Relaxed structures: I41/amd Sn(110) on Pm-3m TbZn(110)

7 cells of Sn(110) on 5 of TbZn(110), with [1-1-3] along [1-11]; the film is strained by −0.7% and −2.7% in the plane and +1.4% along its normal. The learned potential PET-MAD placed the film on the substrate, for up to three pairs of terminations. DFT then relaxed up to 6 Å on each side of the interface, with the rest of the substrate held and the rest of the film rigid, and the same atoms of each slab alone.

The interface (Sn42Tb25Zn25), relaxed in r2SCAN+rVV10:
92
Lattice="3.5462 5.0151 0 -10.6387 10.0303 0 0 0 35.84" pbc="T T F"
Tb -3.549 5.01 6.533
Tb -0.003 5.01 6.533
Tb 3.544 5.01 6.533
Tb -7.095 10.025 6.533
Tb -3.549 10.025 6.533
Zn -1.775 2.501 6.596
Zn -5.322 7.516 6.596
Zn -1.775 7.516 6.596
Zn -8.868 12.531 6.596
Zn -5.322 12.531 6.596
Tb 0.002 2.504 9.04
Zn -5.316 5.015 8.982
Zn -1.769 5.015 8.982
Zn 1.777 5.015 8.982
Tb -7.09 7.519 9.04
Tb -3.544 7.519 9.04
Tb 0.002 7.519 9.04
Zn -8.862 10.03 8.982
Zn -5.316 10.03 8.982
Tb -7.09 12.535 9.04
Tb 0 0 11.534
Zn -1.773 2.508 11.534
Zn 1.773 2.508 11.534
Tb -3.546 5.015 11.534
Tb 0 5.015 11.534
Zn -5.319 7.523 11.534
Zn -1.773 7.523 11.534
Tb -7.093 10.03 11.534
Tb -3.546 10.03 11.534
Zn -5.319 12.538 11.534
Zn -1.742 5.044 13.932
Zn 1.769 5.008 13.912
Tb -7.1 7.522 13.94
Tb -3.504 7.559 13.98
Tb 0.063 7.598 14.013
Tb -7.165 12.456 14.001
Tb -0.011 2.482 14.053
Zn -5.333 5.042 14.133
Zn -8.892 9.976 14.065
Zn -5.322 10.026 14.296
Zn -5.393 7.6 16.312
Zn -5.256 12.393 16.31
Tb 0.013 5.155 16.37
Zn -1.636 7.673 16.405
Tb -3.428 5.152 16.509
Tb -7.217 14.829 16.465
Zn 1.421 2.42 16.577
Zn -1.566 2.542 16.602
Tb -7.253 10.002 16.729
Tb -3.463 10.016 16.744
Sn -7.095 7.452 18.707
Sn -4.016 7.653 18.708
Sn -6.658 12.361 18.68
Sn -1.55 4.453 18.965
Sn 1.628 5.212 19.009
Sn -1.062 8.75 18.954
Sn -9.515 10.944 19.04
Sn -6.848 9.737 20.604
Sn -3.833 10.152 20.662
Sn -1.791 2.358 20.99
Sn 1.27 3.087 21.023
Sn -1.308 6.628 20.969
Sn -4.398 5.906 21.052
Sn -6.253 13.86 21.18
Sn -5.604 7.802 23.011
Sn -4.945 11.986 23.04
Sn -0.518 0.632 23.12
Sn -3.046 4.116 23.09
Sn -0.003 4.875 23.102
Sn -2.57 8.445 23.05
Sn -8.019 11.345 23.067
Sn -0.268 2.734 25.15
Sn -5.84 5.6 25.15
Sn -2.801 6.316 25.15
Sn 0.239 7.033 25.15
Sn -8.374 9.182 25.15
Sn -5.334 9.899 25.15
Sn -7.867 13.481 25.15
Sn -1.543 4.522 27.291
Sn 1.497 5.238 27.291
Sn -7.116 7.388 27.291
Sn -4.076 8.104 27.291
Sn -1.036 8.821 27.291
Sn -9.649 10.97 27.291
Sn -6.609 11.686 27.291
Sn -1.787 2.371 29.331
Sn 1.253 3.088 29.331
Sn -4.32 5.953 29.331
Sn -1.28 6.67 29.331
Sn -6.853 9.536 29.331
Sn -3.813 10.252 29.331
Sn -6.346 13.834 29.331

The strained slab of I41/amd Sn(110) alone (Sn42), relaxed in r2SCAN+rVV10:
42
Lattice="3.5462 5.0151 0 -10.6387 10.0303 0 0 0 24" pbc="T T F"
Sn -0.921 4.399 6.717
Sn 2.119 5.115 6.717
Sn -6.494 7.266 6.717
Sn -3.454 7.981 6.717
Sn -0.414 8.698 6.717
Sn -9.026 10.846 6.717
Sn -5.987 11.563 6.717
Sn -1.88 2.251 8.707
Sn 1.159 2.967 8.707
Sn -4.413 5.834 8.707
Sn -1.374 6.55 8.707
Sn -6.946 9.416 8.708
Sn -3.907 10.132 8.707
Sn -6.44 13.714 8.708
Sn -0.124 0.59 10.931
Sn -2.657 4.172 10.931
Sn 0.383 4.889 10.931
Sn -5.19 7.755 10.931
Sn -2.15 8.471 10.931
Sn -7.723 11.337 10.931
Sn -4.683 12.053 10.931
Sn -0.27 2.762 13.027
Sn -5.843 5.628 13.027
Sn -2.803 6.344 13.027
Sn 0.236 7.061 13.027
Sn -8.376 9.21 13.027
Sn -5.336 9.927 13.027
Sn -7.869 13.509 13.027
Sn -1.545 4.55 15.168
Sn 1.494 5.266 15.168
Sn -7.118 7.416 15.168
Sn -4.078 8.132 15.168
Sn -1.039 8.848 15.168
Sn -9.651 10.998 15.168
Sn -6.611 11.714 15.168
Sn -1.789 2.399 17.207
Sn 1.251 3.115 17.207
Sn -4.322 5.981 17.207
Sn -1.282 6.698 17.207
Sn -6.855 9.564 17.207
Sn -3.815 10.28 17.207
Sn -6.348 13.862 17.207
